Relaxed structures from a DFT study of Mn on Ga's site at the As core of the 30° Shockley partial in GaAs (F-43m)

They can include metastable forms and reference structures, such as a clean host or a free molecule. Learned potentials proposed many of the starting structures, and made any amorphous part.

The defect in the dipole's cell (As288Ga287Mn, charge -1, net moment 5 μB), relaxed in r2SCAN:
576
Lattice="21.4436 -19.6645 0.9696 20.3312 19.6645 -0.8532 0 0 16.0337" pbc="T T T"
As 12.493 9.41 -0.367
Ga 28.722 10.225 -0.282
As 17.187 6.123 -0.192
As 24.148 6.12 -0.154
Ga 19.506 6.934 -0.156
Ga 26.454 6.935 -0.205
As 19.485 9.39 -0.166
As 26.425 9.386 -0.206
Ga 14.828 10.216 -0.238
Ga 21.801 10.203 -0.157
As 14.856 12.678 -0.207
Ga 24.212 3.668 -0.101
As 21.804 12.659 -0.119
Ga 17.188 13.488 -0.131
Ga 24.114 13.475 -0.144
As 24.136 15.929 -0.065
As 17.253 15.944 -0.043
Ga 19.584 16.778 -0.014
As 12.938 -0.505 0.133
Ga 15.164 0.379 0.057
Ga 26.86 -2.856 0.233
Ga 13.005 -2.922 0.319
As 31.644 -3.581 0.393
Ga 10.729 -6.297 0.481
Ga 31.624 -6.064 0.492
As 10.762 -3.895 0.499
As 8.392 -7.009 0.604
Ga 6.099 -2.901 0.732
Ga 34.001 -2.805 0.862
As 6.114 -0.431 0.897
Ga 3.888 0.444 0.987
As 41.227 -0.423 1.105
Ga 38.938 0.411 1.165
As 4.219 2.886 1.206
As 34.164 -0.363 1.281
Ga 6.588 3.681 1.26
As 6.638 6.142 1.367
Ga 34.489 3.748 1.507
As 34.527 6.19 1.538
Ga 8.984 6.933 1.545
As 11.417 2.785 1.647
Ga 11.328 10.256 1.611
As 32.189 2.997 1.675
As 13.682 6.12 1.707
Ga 29.907 6.997 1.674
As 29.891 9.435 1.699
As 9.564 -0.637 1.833
Ga 13.728 3.656 1.771
Ga 27.677 3.678 1.848
As 27.621 6.134 1.791
Ga 16.008 6.938 1.796
As 15.998 9.397 1.78
As 22.959 9.386 1.843
Ga 18.322 10.209 1.836
Ga 25.268 10.199 1.807
As 25.261 12.649 1.841
As 18.423 2.852 1.896
As 25.38 2.855 1.906
Ga 20.734 3.666 1.912
As 20.675 6.12 1.857
Ga 22.987 6.933 1.851
As 18.339 12.667 1.875
Ga 20.658 13.485 1.897
As 23.218 -0.42 2.042
As 30.043 -0.405 1.952
Ga 25.517 0.403 2.004
As 20.709 15.941 1.983
Ga 23.025 16.774 1.967
As 16.282 -0.42 2.107
Ga 11.775 0.363 2.061
Ga 18.573 0.403 2.066
As 18.731 -16.79 2.211
Ga 21.043 -15.958 2.177
As 21.043 -3.687 2.186
Ga 16.41 -2.871 2.219
Ga 23.354 -2.871 2.188
As 21.108 -13.503 2.252
Ga 16.499 -12.67 2.313
Ga 23.43 -12.685 2.26
As 16.503 -10.221 2.336
As 23.452 -10.228 2.287
Ga 18.812 -9.406 2.291
Ga 25.777 -9.414 2.329
As 18.79 -6.955 2.272
As 25.769 -6.957 2.303
Ga 21.101 -6.138 2.255
As 14.128 -3.73 2.325
As 28.052 -3.676 2.281
Ga 30.373 -2.818 2.318
Ga 14.163 -6.172 2.363
Ga 28.093 -6.132 2.374
Ga 9.559 -3.023 2.436
Ga 32.17 0.657 2.376
As 30.448 -10.253 2.478
Ga 11.877 -9.441 2.472
As 11.864 -7.002 2.504
As 32.793 -6.931 2.532
Ga 7.233 -6.204 2.623
As 7.249 -3.764 2.682
Ga 35.135 -6.148 2.755
As 35.191 -3.69 2.844
Ga 7.485 0.402 2.777
Ga 37.547 -2.889 2.94
As 2.821 -0.426 2.993
Ga 0.543 0.42 3.047
As 37.791 -0.435 3.151
Ga 35.508 0.367 3.247
As 7.792 2.823 3.259
As 35.616 2.857 3.462
Ga 10.175 3.574 3.578
As 10.162 6.066 3.579
Ga 33.379 6.989 3.564
As 12.493 9.404 3.642
Ga 31.083 3.848 3.69
As 31.05 6.262 3.682
Ga 12.49 6.925 3.686
Ga 28.737 10.225 3.724
As 14.92 2.846 3.827
As 28.84 2.862 3.84
As 17.185 6.12 3.818
Ga 26.463 6.947 3.8
As 19.488 9.391 3.842
As 26.432 9.398 3.801
Ga 14.824 10.218 3.771
As 14.846 12.682 3.804
As 21.913 2.852 3.926
Ga 17.244 3.663 3.883
Ga 24.215 3.67 3.904
As 24.157 6.124 3.852
Ga 19.506 6.934 3.854
Ga 21.805 10.208 3.851
As 21.816 12.665 3.888
Ga 17.178 13.487 3.882
Ga 24.13 13.486 3.863
As 24.181 15.944 3.939
Ga 22.061 0.401 4.038
Ga 28.913 0.382 3.976
As 17.234 15.943 3.977
Ga 19.562 16.774 4.001
As 19.771 -0.42 4.058
As 26.628 -0.42 4.052
Ga 15.057 0.4 4.078
As 22.183 -16.782 4.177
Ga 17.578 -15.965 4.233
Ga 24.514 -15.953 4.186
As 17.583 -3.695 4.217
As 24.532 -3.691 4.215
Ga 19.881 -2.871 4.183
Ga 26.848 -2.863 4.248
As 12.734 -0.443 4.195
As 17.641 -13.507 4.3
As 24.585 -13.497 4.269
Ga 19.951 -12.685 4.264
Ga 26.92 -12.686 4.329
As 19.967 -10.229 4.291
As 26.952 -10.223 4.348
Ga 22.283 -9.411 4.288
As 15.335 -6.977 4.349
As 22.267 -6.957 4.268
Ga 17.634 -6.145 4.28
Ga 24.587 -6.144 4.291
Ga 12.946 -2.889 4.305
As 13.051 -10.242 4.443
Ga 15.353 -9.42 4.357
As 29.298 -6.929 4.404
As 31.66 -3.579 4.397
Ga 29.286 -9.403 4.454
Ga 10.677 -6.147 4.499
Ga 31.629 -6.063 4.497
As 10.644 -3.674 4.522
As 8.386 -6.994 4.612
Ga 6.171 -2.905 4.733
As 6.403 -0.44 4.842
Ga 34.04 -2.843 4.854
Ga 32.255 0.651 4.86
Ga 4.085 0.416 4.952
As 41.149 -0.426 5.139
Ga 38.864 0.414 5.209
As 4.249 2.874 5.204
As 34.379 -0.429 5.277
Ga 6.602 3.675 5.26
As 6.647 6.139 5.363
Ga 34.51 3.753 5.488
As 34.535 6.193 5.548
Ga 8.991 6.927 5.546
As 32.227 2.976 5.639
Ga 11.328 10.257 5.618
As 11.382 2.783 5.695
As 13.674 6.11 5.723
Ga 29.902 7.008 5.712
As 29.89 9.443 5.719
Ga 13.721 3.642 5.799
Ga 27.668 3.684 5.826
As 27.616 6.14 5.799
Ga 16.005 6.931 5.806
As 15.996 9.393 5.786
Ga 18.323 10.206 5.843
Ga 25.27 10.198 5.817
As 30.242 -0.348 5.946
As 18.437 2.855 5.906
As 25.373 2.857 5.915
Ga 20.746 3.668 5.92
As 20.68 6.121 5.864
Ga 22.991 6.934 5.856
As 22.96 9.386 5.851
As 25.259 12.647 5.855
As 18.343 12.663 5.88
Ga 20.663 13.485 5.9
Ga 18.597 0.405 6.034
Ga 25.483 0.403 6.042
As 20.719 15.942 5.98
Ga 23.036 16.78 5.96
As 16.309 -0.424 6.05
As 23.196 -0.423 6.069
As 18.715 -16.787 6.224
Ga 21.032 -15.956 6.19
As 21.044 -3.689 6.202
Ga 16.415 -2.876 6.209
Ga 23.353 -2.873 6.201
As 21.102 -13.5 6.262
Ga 16.506 -12.671 6.321
Ga 23.423 -12.677 6.271
As 23.451 -10.221 6.296
Ga 18.815 -9.407 6.303
Ga 25.778 -9.405 6.339
As 18.792 -6.956 6.288
As 25.776 -6.946 6.311
Ga 21.102 -6.141 6.268
As 14.124 -3.716 6.289
As 28.074 -3.654 6.284
Ga 30.4 -2.78 6.316
Ga 11.631 0.38 6.256
As 16.508 -10.225 6.352
Ga 11.879 -9.444 6.449
As 11.869 -7.006 6.449
Ga 14.167 -6.165 6.35
Ga 28.103 -6.115 6.378
As 30.45 -10.258 6.482
As 32.789 -6.93 6.542
Ga 7.232 -6.212 6.642
Ga 9.53 -3.009 6.642
As 7.229 -3.773 6.727
Ga 35.13 -6.147 6.775
As 35.175 -3.687 6.879
As 2.87 -0.417 6.929
Ga 37.526 -2.878 6.961
Ga 0.582 0.42 7.001
Ga 7.355 0.434 6.963
As 37.706 -0.419 7.208
As 9.523 -0.613 7.261
Ga 35.412 0.443 7.338
As 7.762 2.856 7.288
As 35.599 2.901 7.483
Ga 10.16 3.6 7.623
As 10.154 6.085 7.593
Ga 33.371 6.996 7.572
As 12.494 9.409 7.649
Ga 31.084 3.731 7.676
As 31.069 6.183 7.679
Ga 12.488 6.933 7.699
Ga 28.725 10.227 7.736
As 14.947 2.851 7.839
As 28.812 2.886 7.838
As 17.194 6.131 7.827
Ga 26.457 6.938 7.812
As 26.428 9.389 7.811
Ga 14.829 10.215 7.779
As 14.856 12.677 7.809
Ga 28.997 0.442 7.91
As 21.912 2.851 7.939
Ga 17.258 3.678 7.89
Ga 24.216 3.671 7.915
As 24.151 6.123 7.863
Ga 19.514 6.94 7.861
As 19.489 9.394 7.852
Ga 21.805 10.207 7.86
As 21.808 12.662 7.898
Ga 17.188 13.488 7.885
Ga 24.119 13.48 7.873
As 26.697 -0.407 8.029
As 17.252 15.944 7.973
As 24.143 15.934 7.95
Ga 19.584 16.778 8.003
As 12.976 -0.457 8.132
As 19.734 -0.417 8.072
Ga 15.221 0.41 8.057
Ga 22.03 0.398 8.055
As 22.193 -16.783 8.175
Ga 24.524 -15.955 8.184
As 17.566 -3.689 8.226
As 24.542 -3.684 8.223
Ga 19.868 -2.869 8.191
Ga 26.86 -2.855 8.25
Ga 17.579 -15.96 8.25
As 17.64 -13.504 8.314
As 24.588 -13.499 8.267
Ga 19.951 -12.683 8.277
Ga 26.924 -12.694 8.331
As 19.971 -10.227 8.303
Ga 22.287 -9.409 8.299
As 22.274 -6.954 8.278
Ga 17.622 -6.141 8.289
Ga 24.593 -6.138 8.299
Ga 12.997 -2.917 8.308
As 26.952 -10.228 8.353
Ga 15.341 -9.415 8.363
As 15.318 -6.967 8.354
As 29.293 -6.928 8.41
As 31.643 -3.581 8.408
As 13.029 -10.22 8.455
Ga 29.283 -9.401 8.455
Ga 10.735 -6.299 8.499
Ga 31.623 -6.062 8.506
As 10.763 -3.891 8.513
As 8.396 -7.005 8.621
Ga 6.108 -2.897 8.751
Ga 33.999 -2.806 8.878
As 6.152 -0.423 8.899
Ga 3.912 0.443 8.995
As 41.224 -0.424 9.124
Ga 38.935 0.411 9.183
As 4.223 2.888 9.221
As 34.164 -0.365 9.3
Ga 6.589 3.687 9.289
As 6.639 6.149 9.38
Ga 34.487 3.747 9.524
As 34.526 6.189 9.556
Ga 8.98 6.953 9.553
Ga 11.329 10.262 9.625
As 11.426 2.809 9.686
As 32.188 2.994 9.691
As 13.688 6.132 9.728
Ga 29.908 6.998 9.692
As 29.893 9.437 9.716
As 9.606 -0.612 9.789
Ga 13.741 3.671 9.804
As 27.621 6.136 9.808
Ga 16.015 6.945 9.816
As 16.001 9.403 9.797
Ga 25.272 10.205 9.824
As 18.432 2.857 9.92
As 25.38 2.857 9.924
Ga 20.742 3.67 9.931
Ga 27.677 3.68 9.865
As 20.679 6.124 9.874
Ga 22.991 6.937 9.868
As 22.963 9.39 9.86
Ga 18.326 10.213 9.853
As 18.341 12.67 9.892
As 25.267 12.656 9.858
Ga 20.661 13.488 9.913
As 30.042 -0.406 9.967
Ga 25.517 0.404 10.023
As 20.713 15.944 9.999
Ga 23.03 16.776 9.983
As 16.3 -0.416 10.111
As 23.218 -0.419 10.062
Ga 11.81 0.388 10.082
Ga 18.586 0.407 10.073
As 18.73 -16.79 10.229
Ga 21.043 -15.958 10.195
As 21.044 -3.686 10.206
Ga 16.41 -2.868 10.229
Ga 23.355 -2.87 10.206
As 21.108 -13.503 10.27
Ga 16.499 -12.67 10.332
Ga 23.429 -12.685 10.279
As 23.452 -10.228 10.305
Ga 18.812 -9.406 10.309
Ga 25.777 -9.414 10.347
As 18.791 -6.954 10.292
As 25.769 -6.956 10.32
Ga 21.102 -6.138 10.273
As 14.123 -3.713 10.325
As 28.051 -3.675 10.297
Ga 30.372 -2.818 10.335
As 16.504 -10.222 10.355
Ga 14.161 -6.159 10.368
Ga 28.093 -6.131 10.39
Ga 32.17 0.653 10.393
As 30.446 -10.239 10.486
Ga 11.877 -9.432 10.492
As 11.863 -6.99 10.527
As 32.794 -6.926 10.547
Ga 9.569 -2.996 10.451
Ga 7.24 -6.195 10.641
As 7.26 -3.752 10.698
Ga 35.136 -6.146 10.772
Ga 7.518 0.423 10.782
As 35.191 -3.688 10.86
Ga 37.548 -2.888 10.957
As 2.838 -0.424 11.003
Ga 0.555 0.42 11.059
As 37.789 -0.435 11.168
Ga 35.507 0.369 11.266
As 7.81 2.843 11.275
As 35.616 2.857 11.479
Ga 10.187 3.641 11.612
As 10.157 6.114 11.578
Ga 33.379 6.992 11.581
Ga 31.082 3.845 11.707
As 31.05 6.26 11.698
Ga 12.494 6.943 11.705
As 12.496 9.418 11.657
Ga 28.739 10.232 11.741
As 14.923 2.853 11.85
As 17.189 6.127 11.836
Ga 26.464 6.95 11.818
As 26.434 9.402 11.818
Ga 14.828 10.226 11.789
As 14.849 12.688 11.821
As 21.914 2.853 11.946
As 28.839 2.863 11.857
Ga 17.241 3.67 11.902
Ga 24.215 3.671 11.923
As 24.158 6.125 11.87
Ga 19.509 6.938 11.871
As 19.49 9.395 11.859
Ga 21.807 10.211 11.868
As 21.819 12.668 11.904
Ga 17.181 13.491 11.899
Ga 24.133 13.489 11.88
Ga 28.913 0.383 11.992
As 17.236 15.946 11.993
As 24.186 15.948 11.955
Ga 19.565 16.776 12.016
As 19.763 -0.417 12.079
As 26.628 -0.42 12.07
Ga 15.059 0.397 12.068
Ga 22.055 0.402 12.056
As 22.186 -16.782 12.192
Ga 24.517 -15.954 12.203
As 17.575 -3.689 12.235
As 24.531 -3.691 12.234
Ga 19.875 -2.868 12.199
As 12.764 -0.408 12.187
Ga 17.578 -15.964 12.251
As 17.641 -13.506 12.318
As 24.588 -13.498 12.285
Ga 19.951 -12.684 12.282
Ga 26.923 -12.686 12.348
As 19.967 -10.228 12.31
Ga 22.284 -9.411 12.306
As 22.267 -6.956 12.287
Ga 17.63 -6.139 12.296
Ga 24.587 -6.144 12.309
Ga 26.848 -2.864 12.266
Ga 12.951 -2.84 12.303
As 26.953 -10.223 12.365
Ga 15.351 -9.41 12.371
As 15.328 -6.965 12.361
As 29.299 -6.927 12.421
As 31.66 -3.579 12.414
As 13.05 -10.239 12.461
Ga 29.286 -9.401 12.47
Ga 10.675 -6.11 12.52
Ga 31.63 -6.061 12.514
As 8.391 -6.986 12.63
As 10.643 -3.629 12.553
Ga 6.177 -2.899 12.751
Ga 34.041 -2.843 12.873
As 6.428 -0.437 12.854
Ga 32.256 0.648 12.877
Ga 4.103 0.416 12.965
As 41.155 -0.424 13.151
Ga 38.868 0.415 13.224
As 4.252 2.874 13.219
As 34.38 -0.43 13.296
Ga 6.606 3.669 13.282
As 6.653 6.136 13.379
Ga 34.51 3.753 13.505
As 11.358 2.813 13.644
As 34.534 6.193 13.564
Ga 8.993 6.936 13.565
Ga 11.329 10.261 13.636
As 32.228 2.973 13.656
As 13.681 6.125 13.737
Ga 29.902 7.007 13.728
As 29.89 9.443 13.735
Ga 13.675 3.657 13.799
Ga 27.668 3.684 13.844
As 27.616 6.139 13.816
Ga 16.006 6.941 13.823
As 15.999 9.401 13.803
Ga 25.267 10.196 13.834
As 18.429 2.853 13.924
As 25.373 2.856 13.933
Ga 20.738 3.666 13.939
As 20.677 6.12 13.881
Ga 22.989 6.932 13.873
As 22.958 9.384 13.868
Ga 18.325 10.21 13.86
As 25.256 12.644 13.873
As 18.345 12.667 13.896
Ga 20.664 13.488 13.917
As 30.242 -0.349 13.962
As 20.72 15.944 13.996
Ga 23.037 16.782 13.977
As 16.286 -0.419 14.072
As 23.192 -0.423 14.088
Ga 18.575 0.402 14.055
Ga 25.481 0.403 14.06
As 18.717 -16.787 14.24
Ga 21.034 -15.956 14.206
As 21.039 -3.687 14.219
Ga 16.399 -2.868 14.225
Ga 23.349 -2.873 14.218
As 21.104 -13.501 14.279
Ga 16.505 -12.667 14.337
Ga 23.425 -12.678 14.288
As 23.453 -10.221 14.313
Ga 18.813 -9.403 14.32
As 18.787 -6.952 14.305
As 25.777 -6.947 14.328
Ga 21.098 -6.139 14.285
As 14.109 -3.702 14.302
As 28.075 -3.656 14.302
Ga 30.402 -2.781 14.334
Mn 11.566 0.383 14.259
As 16.505 -10.219 14.367
Ga 25.78 -9.406 14.357
Ga 14.161 -6.148 14.363
Ga 28.105 -6.117 14.397
As 30.45 -10.251 14.5
Ga 11.876 -9.435 14.463
As 11.865 -6.996 14.463
As 32.79 -6.927 14.559
Ga 7.226 -6.213 14.659
As 7.223 -3.779 14.746
Ga 9.509 -2.968 14.691
Ga 35.131 -6.145 14.792
As 35.177 -3.686 14.897
As 2.874 -0.416 14.94
Ga 37.529 -2.877 14.978
Ga 0.586 0.42 15.014
Ga 7.348 0.401 15.009
As 37.71 -0.418 15.224
As 7.756 2.837 15.304
As 9.501 -0.604 15.373
Ga 35.415 0.443 15.354
As 35.601 2.901 15.5
Ga 10.16 3.598 15.584
As 10.15 6.086 15.613
Ga 33.371 6.997 15.587
Ga 31.085 3.731 15.692
As 31.069 6.183 15.696
Ga 12.484 6.933 15.71
As 14.919 2.831 15.838
Ga 28.998 0.441 15.927
As 28.813 2.886 15.855
Ga 17.23 3.665 15.901
As 26.698 -0.408 16.046
As 21.908 2.849 15.956
As 19.721 -0.417 16.092
Ga 22.021 0.397 16.073
As 22.194 -16.784 16.191
Ga 24.525 -15.957 16.199
As 17.558 -3.686 16.242
As 24.541 -3.684 16.239
Ga 19.861 -2.868 16.209
Ga 17.58 -15.959 16.266
As 17.64 -13.502 16.329
As 24.591 -13.5 16.284
Ga 19.951 -12.682 16.293
Ga 26.928 -12.697 16.347
As 19.97 -10.227 16.318
Ga 22.287 -9.409 16.315
As 22.273 -6.954 16.294
Ga 17.617 -6.137 16.307
Ga 24.593 -6.139 16.316
As 26.954 -10.23 16.371
Ga 15.338 -9.409 16.378
As 15.312 -6.96 16.369
As 29.295 -6.931 16.431
As 13.028 -10.219 16.467
Ga 29.286 -9.406 16.478
